Relaxed point defects in TaAg3Te2Se2 (Cmm2)

Each is one defect in a periodic cell, named by the atoms that it adds and removes. Nearby atoms may have rearranged, and its site needn't be the most stable one. Unless it was free, the lattice is the bulk crystal's, which may come from another functional.

One interstitial H atom (Ag18HSe12Ta6Te12, charge +1), loosely relaxed in HSE06:
49
Lattice="0 9.2362 6.3223 0 -9.2362 6.3223 13.0342 4.6181 0" pbc="T T T"
Ag 6.537 2.315 0.059
Te 2.45 0.006 1.34
Te 10.903 4.627 1.479
H 1.893 -0.002 3
Ag 0.007 0.011 3.126
Ag 8.737 -0.008 3.154
Ag 4.356 4.63 3.153
Se 4.401 -2.626 4.892
Se 0.011 -1.987 4.86
Se 8.724 -1.989 4.917
Se 0.014 2.001 4.866
Se 8.714 1.987 4.898
Se 4.38 2.633 4.893
Se 4.342 6.608 4.929
Se 8.689 7.26 4.901
Ag 2.143 -6.806 6.342
Ta 4.374 -4.596 6.325
Ag 2.203 -2.294 6.291
Ag 10.914 -2.257 6.347
Ta 0.028 0.005 6.281
Ta 8.722 0.007 6.321
Ag 2.197 2.306 6.314
Ag 10.883 2.312 6.339
Ta 4.369 4.604 6.326
Ag 10.872 6.928 6.328
Ta 8.714 9.239 6.32
Ag 10.902 11.507 6.347
Ag 6.554 -2.3 6.379
Ag 6.546 2.307 6.358
Ag 2.135 6.815 6.355
Ag 6.526 6.935 6.378
Te 2.254 -0.002 7.801
Te 10.857 4.624 7.826
Te 6.577 -4.609 7.871
Te 2.142 -4.55 7.862
Te 6.514 0.009 7.863
Te 10.947 0.024 7.864
Te 2.146 4.563 7.88
Te 6.583 4.614 7.855
Te 6.512 9.241 7.877
Te 10.944 9.218 7.851
Ag 0.047 -0.004 9.404
Ag 8.727 0.02 9.473
Ag 4.377 4.608 9.474
Se 0.022 -1.976 11.187
Se 0.028 1.981 11.181
Se 8.712 2.001 11.241
Se 4.354 2.635 11.252
Ta 0.016 0.005 12.567

One interstitial H atom (Ag18HSe12Ta6Te12, atomic moments summing to 0.7 μB), relaxed in HSE06:
49
Lattice="0 9.2362 6.3223 0 -9.2362 6.3223 13.0342 4.6181 0" pbc="T T T"
Te 2.248 0.006 1.49
Te 10.861 4.616 1.507
Ag 0.044 -0.008 3.114
Ag 8.722 -0.022 3.128
Ag 4.32 4.617 3.088
Se 4.314 -2.584 4.842
Se 0.029 -1.992 4.876
Se 8.692 -1.994 4.902
Se 0.042 1.98 4.876
Se 8.726 1.974 4.878
Se 4.38 2.632 4.86
Se 4.377 6.601 4.863
Se 8.725 7.257 4.878
H 6.029 -4.613 5.339
Ta 4.43 -4.623 6.194
Ag 2.2 -6.883 6.348
Ag 10.887 -2.314 6.329
Ta 0.035 -0.007 6.284
Ta 8.714 -0.002 6.3
Ag 2.218 2.293 6.33
Ag 6.547 2.307 6.317
Ag 10.896 2.302 6.335
Ta 4.385 4.616 6.273
Ag 2.204 6.928 6.326
Ag 6.545 6.929 6.317
Ag 10.9 6.927 6.329
Ta 8.719 9.234 6.299
Ag 6.506 11.512 6.335
Ag 10.895 11.54 6.338
Ag 2.197 -2.368 6.352
Ag 6.494 -2.271 6.351
Te 2.248 -0.022 7.815
Te 6.506 0.025 7.848
Te 10.931 -0.007 7.829
Te 2.178 4.612 7.813
Te 6.597 4.617 7.809
Te 10.859 4.617 7.823
Te 6.508 9.219 7.839
Te 10.932 9.231 7.833
Te 2.114 -4.626 7.864
Te 6.571 -4.621 7.867
Ag 0.038 0.002 9.435
Ag 4.39 4.615 9.428
Ag 8.725 0.016 9.45
Se 0.028 -1.986 11.196
Se 0.03 1.984 11.199
Se 8.71 1.99 11.221
Se 4.316 2.577 11.161
Ta 0.032 -0.001 12.607

One interstitial H atom (Ag18HSe12Ta6Te12, charge -1), relaxed in HSE06:
49
Lattice="0 9.2362 6.3223 0 -9.2362 6.3223 13.0342 4.6181 0" pbc="T T T"
Ag 6.513 2.292 0.052
Te 2.241 0.028 1.491
Te 10.855 4.624 1.507
Te 6.642 4.62 1.578
Ag 4.345 4.621 2.999
Ag 0.039 -0.028 3.119
Ag 8.729 -0.021 3.13
Se 4.323 -2.554 4.837
Se 0.038 -1.999 4.894
Se 8.698 -1.987 4.905
Se 0.04 1.968 4.878
Se 8.718 1.983 4.875
Se 4.358 2.645 4.851
Se 4.359 6.588 4.857
Se 8.721 7.251 4.875
H 5.96 -4.617 5.199
Ta 4.516 -4.623 6.169
Ag 10.894 -2.308 6.321
Ta 0.033 -0.015 6.293
Ta 8.712 0.004 6.299
Ag 2.217 2.283 6.338
Ag 6.524 2.306 6.307
Ag 10.89 2.31 6.327
Ta 4.364 4.615 6.272
Ag 2.21 6.94 6.344
Ag 6.53 6.919 6.306
Ag 10.897 6.919 6.327
Ta 8.72 9.228 6.298
Ag 10.898 11.545 6.335
Ag 2.251 -6.816 6.373
Ag 2.23 -2.437 6.371
Ag 6.498 -2.289 6.367
Te 2.237 -0.043 7.811
Te 6.51 0.024 7.84
Te 10.936 0.001 7.822
Te 2.152 4.61 7.811
Te 6.571 4.613 7.808
Te 10.855 4.615 7.835
Te 6.517 9.208 7.836
Te 10.937 9.227 7.827
Te 2.015 -4.627 7.955
Ag 0.042 0.026 9.446
Ag 8.731 0.017 9.447
Ag 4.356 4.609 9.434
Se 0.035 -1.973 11.201
Se 0.05 1.997 11.219
Se 8.71 1.982 11.228
Se 4.338 2.54 11.16
Ta 0.036 0.011 12.617
